Relaxed crystal structures

LaPd2Sn2 (P4/nmm), relaxed in r2SCAN:
{"group": "P4/nmm", "origin": 2, "cell": {"a": 4.617, "c": 10.674}, "sites": [["La", "2c", 0.25, 0.25, 0.2442], ["Pd", "2a", 0.75, 0.25, 0], ["Pd", "2c", 0.25, 0.25, 0.629], ["Sn", "2b", 0.75, 0.25, 0.5], ["Sn", "2c", 0.25, 0.25, 0.8744]]}

LaPdAuSn2 (P4/nmm), relaxed in r2SCAN:
{"group": "P4/nmm", "origin": 2, "cell": {"a": 4.651, "c": 10.837}, "sites": [["La", "2c", 0.25, 0.25, 0.245], ["Au", "2a", 0.75, 0.25, 0], ["Pd", "2c", 0.25, 0.25, 0.6223], ["Sn", "2b", 0.75, 0.25, 0.5], ["Sn", "2c", 0.25, 0.25, 0.8612]]}

LaPdAuSn2 (P4/nmm), relaxed in r2SCAN:
{"group": "P4/nmm", "origin": 2, "cell": {"a": 4.607, "c": 11.174}, "sites": [["La", "2c", 0.25, 0.25, 0.2335], ["Pd", "2a", 0.75, 0.25, 0], ["Au", "2c", 0.25, 0.25, 0.6436], ["Sn", "2b", 0.75, 0.25, 0.5], ["Sn", "2c", 0.25, 0.25, 0.8822]]}

LaPd2BiSb (P4/nmm), relaxed in r2SCAN:
{"group": "P4/nmm", "origin": 2, "cell": {"a": 4.662, "c": 11.015}, "sites": [["La", "2c", 0.25, 0.25, 0.2249], ["Pd", "2a", 0.75, 0.25, 0], ["Pd", "2c", 0.25, 0.25, 0.6429], ["Bi", "2b", 0.75, 0.25, 0.5], ["Sb", "2c", 0.25, 0.25, 0.8765]]}

CePd2Sn2 (P4/nmm), relaxed in r2SCAN:
{"group": "P4/nmm", "origin": 2, "cell": {"a": 4.603, "c": 10.608}, "sites": [["Ce", "2c", 0.25, 0.25, 0.2452], ["Pd", "2a", 0.75, 0.25, 0], ["Pd", "2c", 0.25, 0.25, 0.6293], ["Sn", "2b", 0.75, 0.25, 0.5], ["Sn", "2c", 0.25, 0.25, 0.8743]]}

LaPdAuIn2 (P4/nmm), relaxed in PBE:
{"group": "P4/nmm", "origin": 2, "cell": {"a": 4.804, "c": 10.491}, "sites": [["La", "2c", 0.25, 0.25, 0.2376], ["Au", "2a", 0.75, 0.25, 0], ["Pd", "2c", 0.25, 0.25, 0.6175], ["In", "2b", 0.75, 0.25, 0.5], ["In", "2c", 0.25, 0.25, 0.8642]]}

LaPdAuInSn (P4/nmm), relaxed in PBE:
{"group": "P4/nmm", "origin": 2, "cell": {"a": 4.609, "c": 11.295}, "sites": [["La", "2c", 0.25, 0.25, 0.2352], ["Pd", "2a", 0.75, 0.25, 0], ["Au", "2c", 0.25, 0.25, 0.6429], ["In", "2b", 0.75, 0.25, 0.5], ["Sn", "2c", 0.25, 0.25, 0.8799]]}

LaPdAuInSn (P4/nmm), relaxed in r2SCAN:
{"group": "P4/nmm", "origin": 2, "cell": {"a": 4.578, "c": 11.188}, "sites": [["La", "2c", 0.25, 0.25, 0.2375], ["Pd", "2a", 0.75, 0.25, 0], ["Au", "2c", 0.25, 0.25, 0.6418], ["In", "2b", 0.75, 0.25, 0.5], ["Sn", "2c", 0.25, 0.25, 0.8799]]}

LaPdAuInSb (P4/nmm), relaxed in r2SCAN:
{"group": "P4/nmm", "origin": 2, "cell": {"a": 4.542, "c": 11.347}, "sites": [["La", "2c", 0.25, 0.25, 0.23], ["Pd", "2a", 0.75, 0.25, 0], ["Au", "2c", 0.25, 0.25, 0.6409], ["In", "2b", 0.75, 0.25, 0.5], ["Sb", "2c", 0.25, 0.25, 0.8755]]}

LaPdAuInBi (P4/nmm), relaxed in PBE:
{"group": "P4/nmm", "origin": 2, "cell": {"a": 4.646, "c": 11.598}, "sites": [["La", "2c", 0.25, 0.25, 0.2325], ["Pd", "2a", 0.75, 0.25, 0], ["Au", "2c", 0.25, 0.25, 0.6331], ["In", "2b", 0.75, 0.25, 0.5], ["Bi", "2c", 0.25, 0.25, 0.8717]]}

LaPdAuSnGe (P4/nmm), relaxed in PBE:
{"group": "P4/nmm", "origin": 2, "cell": {"a": 4.459, "c": 11.232}, "sites": [["La", "2c", 0.25, 0.25, 0.2216], ["Pd", "2a", 0.75, 0.25, 0], ["Au", "2c", 0.25, 0.25, 0.6626], ["Sn", "2b", 0.75, 0.25, 0.5], ["Ge", "2c", 0.25, 0.25, 0.8881]]}

LaPdAuSnGe (P4/nmm), relaxed in r2SCAN:
{"group": "P4/nmm", "origin": 2, "cell": {"a": 4.428, "c": 11.141}, "sites": [["La", "2c", 0.25, 0.25, 0.2224], ["Pd", "2a", 0.75, 0.25, 0], ["Au", "2c", 0.25, 0.25, 0.661], ["Sn", "2b", 0.75, 0.25, 0.5], ["Ge", "2c", 0.25, 0.25, 0.8874]]}

CePd2BiSb (P4/nmm), relaxed in r2SCAN:
{"group": "P4/nmm", "origin": 2, "cell": {"a": 4.657, "c": 10.952}, "sites": [["Ce", "2c", 0.25, 0.25, 0.2242], ["Pd", "2a", 0.75, 0.25, 0], ["Pd", "2c", 0.25, 0.25, 0.6419], ["Bi", "2b", 0.75, 0.25, 0.5], ["Sb", "2c", 0.25, 0.25, 0.8758]]}
